Relaxed structures: Pnma Ni2Si(001) on P41212 TeO2(100)

2 cells of Ni2Si(001) on 1 of TeO2(100), with [100] along [010]; the film is strained by +2.8% and −2.8% in the plane and +0.1% along its normal. The learned potential PET-MAD placed the film on the substrate, for up to three pairs of terminations. DFT then relaxed up to 6 Å on each side of the interface, with the rest of the substrate held and the rest of the film rigid, and the same atoms of each slab alone.

The strained slab of Pnma Ni2Si(001) alone (32 Ni and 16 Si atoms), relaxed in r2SCAN+rVV10:
48
Lattice="4.7759 0 0 0 7.6001 0 0 0 25.92" pbc="T T F"
Si 1.401 2.405 6.467
Si 1.401 6.205 6.467
Ni 3.813 2.405 6.804
Ni 3.813 6.205 6.804
Ni 0.635 0.505 7.547
Ni 0.635 4.305 7.547
Si 3.127 0.505 7.852
Si 3.127 4.305 7.852
Ni 2.059 2.405 8.659
Ni 2.059 6.205 8.659
Ni 4.462 2.405 9.201
Ni 4.462 6.205 9.201
Si 0.872 0.505 9.845
Si 0.872 4.305 9.845
Ni 3.138 0.505 10.209
Ni 3.138 4.305 10.209
Ni 1.457 2.405 11.071
Ni 1.457 6.205 11.071
Si 3.708 2.406 11.443
Si 3.708 6.206 11.443
Ni 0.121 0.507 12.1
Ni 0.121 4.307 12.1
Ni 2.509 0.505 12.697
Ni 2.509 4.305 12.697
Si 1.341 2.4 13.349
Si 1.341 6.2 13.349
Ni 3.851 2.417 13.747
Ni 3.851 6.217 13.747
Ni 0.705 0.506 14.545
Ni 0.705 4.306 14.545
Si 3.208 0.514 14.918
Si 3.208 4.314 14.918
Ni 2.023 2.41 15.611
Ni 2.023 6.21 15.611
Ni 4.414 2.413 16.195
Ni 4.414 6.213 16.195
Si 0.817 0.513 16.837
Si 0.817 4.313 16.837
Ni 3.062 0.513 17.148
Ni 3.062 4.313 17.148
Ni 1.402 2.414 18.084
Ni 1.402 6.214 18.084
Si 3.636 2.414 18.624
Si 3.636 6.214 18.624
Ni 0.069 0.513 18.961
Ni 0.069 4.313 18.961
Ni 2.423 0.514 19.389
Ni 2.423 4.314 19.389

The strained slab of Pnma Ni2Si(001) alone (32 Ni and 16 Si atoms), relaxed in r2SCAN+rVV10:
48
Lattice="4.7759 0 0 0 7.6001 0 0 0 26.88" pbc="T T F"
Ni 2.842 0.249 6.893
Ni 2.842 4.049 6.893
Si 1.698 2.149 7.352
Si 1.698 5.949 7.352
Ni 4.198 2.149 7.791
Ni 4.198 5.949 7.791
Ni 0.985 0.249 8.55
Ni 0.985 4.049 8.55
Si 3.543 0.249 8.994
Si 3.543 4.049 8.994
Ni 2.335 2.149 9.674
Ni 2.335 5.949 9.674
Ni 4.732 2.15 10.231
Ni 4.732 5.95 10.231
Si 1.158 0.249 10.859
Si 1.158 4.049 10.859
Ni 3.405 0.25 11.281
Ni 3.405 4.05 11.281
Ni 1.742 2.148 12.101
Ni 1.742 5.948 12.101
Si 4.003 2.15 12.487
Si 4.003 5.95 12.487
Ni 0.394 0.244 13.137
Ni 0.394 4.044 13.137
Ni 2.783 0.247 13.736
Ni 2.783 4.047 13.736
Si 1.617 2.152 14.386
Si 1.617 5.952 14.386
Ni 4.128 2.134 14.784
Ni 4.128 5.934 14.784
Ni 0.989 0.245 15.582
Ni 0.989 4.045 15.582
Si 3.498 0.239 16.005
Si 3.498 4.039 16.005
Ni 2.324 2.141 16.635
Ni 2.324 5.941 16.635
Ni 4.707 2.14 17.186
Ni 4.707 5.94 17.186
Si 1.127 0.241 17.861
Si 1.127 4.041 17.861
Ni 3.344 0.24 18.331
Ni 3.344 4.04 18.331
Ni 1.783 2.14 19.072
Ni 1.783 5.94 19.072
Si 4.085 2.141 19.477
Si 4.085 5.941 19.477
Ni 0.443 0.241 19.971
Ni 0.443 4.041 19.971

The interface (32 Ni, 32 O, 16 Si and 16 Te atoms), relaxed in r2SCAN+rVV10:
96
Lattice="4.7759 0 0 0 7.6001 0 0 0 48" pbc="T T F"
Te 4.676 7.51 7.412
O 3.181 6.397 7.588
O 4.06 1.507 8.15
O 1.652 4.142 8.383
O 0.884 6.99 8.971
Te 2.242 5.553 9.369
Te 2.477 2.028 9.622
O 3.623 3.411 10.205
O 3.119 0.584 10.711
O 0.723 5.252 10.804
O 1.242 2.409 11.267
Te 0.116 3.823 11.871
Te 4.643 0.014 12.032
O 3.517 6.19 12.582
O 1.731 4.289 13.132
O 4.119 1.411 13.209
O 1.155 7.111 13.708
Te 2.279 5.7 14.255
Te 2.497 1.9 14.474
O 3.62 3.311 15.021
O 0.656 5.211 15.52
O 3.044 0.489 15.597
O 1.233 2.389 16.096
Te 0.109 3.8 16.643
Te 4.667 0 16.862
O 3.543 6.189 17.409
O 1.731 4.289 17.908
O 4.119 1.411 17.985
O 1.155 7.111 18.484
Te 2.279 5.7 19.031
Te 2.497 1.9 19.25
O 3.62 3.311 19.797
O 0.656 5.211 20.296
O 3.044 0.489 20.373
O 1.195 2.34 20.87
Te 0.099 3.772 21.415
Te 4.609 7.516 21.689
O 3.394 6.097 21.918
O 1.655 4.151 22.752
O 3.924 1.184 22.982
O 0.904 6.821 23.336
Te 2.324 5.606 23.712
O 3.745 3.525 24.42
Te 2.982 1.878 24.593
O 1.484 5.164 25.488
O 4.067 1.356 26.049
Te 4.524 5.416 26.335
O 1.422 2.7 27.076
Ni 4.275 0.021 27.514
Ni 4.394 3.26 27.463
Si 2.342 3.688 28.021
Si 2.124 7.38 28.116
Ni 0.897 5.521 28.554
Ni 1.013 1.638 28.712
Ni 3.275 5.648 29.239
Ni 3.326 1.764 29.292
Si 4.519 3.676 29.773
Si 4.545 7.5 29.83
Ni 1.994 3.708 30.262
Ni 1.979 7.526 30.383
Ni 0.342 5.593 31.043
Ni 0.356 1.829 31.099
Si 2.607 1.837 31.514
Si 2.594 5.614 31.506
Ni 3.806 3.731 32.113
Ni 3.808 7.514 32.129
Ni 1.415 3.744 32.736
Ni 1.409 7.536 32.775
Si 0.242 1.844 33.388
Si 0.242 5.644 33.388
Ni 2.753 1.827 33.786
Ni 2.753 5.628 33.786
Ni 4.392 3.728 34.593
Ni 4.392 7.528 34.593
Si 2.127 3.711 34.992
Si 2.127 7.511 34.992
Ni 0.961 1.816 35.642
Ni 0.961 5.617 35.642
Ni 3.352 1.815 36.194
Ni 3.352 5.615 36.194
Si 4.492 3.714 36.916
Si 4.492 7.514 36.916
Ni 2.013 3.713 37.27
Ni 2.013 7.513 37.27
Ni 0.356 1.813 38.064
Ni 0.356 5.614 38.064
Si 2.677 1.813 38.417
Si 2.677 5.613 38.417
Ni 3.826 3.713 39.288
Ni 3.826 7.513 39.288
Ni 1.406 3.713 39.663
Ni 1.406 7.513 39.663
Si 0.25 1.813 40.361
Si 0.25 5.613 40.361
Ni 2.702 1.813 40.585
Ni 2.702 5.613 40.585

The strained slab of Pnma Ni2Si(001) alone (32 Ni and 16 Si atoms), relaxed in r2SCAN+rVV10:
48
Lattice="4.7759 0 0 0 7.6001 0 0 0 25.92" pbc="T T F"
Ni 4.34 3.727 6.537
Ni 4.34 7.527 6.537
Si 2.035 3.727 6.777
Si 2.035 7.527 6.777
Ni 0.886 1.827 7.454
Ni 0.886 5.627 7.454
Ni 3.246 1.827 7.848
Ni 3.246 5.627 7.848
Si 4.454 3.728 8.704
Si 4.454 7.528 8.704
Ni 1.979 3.727 9.084
Ni 1.979 7.527 9.084
Ni 0.327 1.828 9.857
Ni 0.327 5.628 9.857
Si 2.603 1.827 10.238
Si 2.603 5.627 10.238
Ni 3.754 3.726 10.923
Ni 3.754 7.526 10.923
Ni 1.362 3.726 11.511
Ni 1.362 7.526 11.511
Si 0.191 1.831 12.161
Si 0.191 5.631 12.161
Ni 2.702 1.814 12.559
Ni 2.702 5.614 12.559
Ni 4.34 3.715 13.366
Ni 4.34 7.515 13.366
Si 2.076 3.697 13.764
Si 2.076 7.497 13.764
Ni 0.909 1.803 14.414
Ni 0.909 5.603 14.414
Ni 3.301 1.801 14.966
Ni 3.301 5.601 14.966
Si 4.44 3.7 15.688
Si 4.44 7.5 15.688
Ni 1.961 3.7 16.043
Ni 1.961 7.5 16.043
Ni 0.304 1.8 16.836
Ni 0.304 5.6 16.836
Si 2.626 1.799 17.189
Si 2.626 5.599 17.189
Ni 3.774 3.699 18.061
Ni 3.774 7.499 18.061
Ni 1.355 3.699 18.435
Ni 1.355 7.499 18.435
Si 0.199 1.799 19.134
Si 0.199 5.599 19.134
Ni 2.651 1.8 19.357
Ni 2.651 5.6 19.357
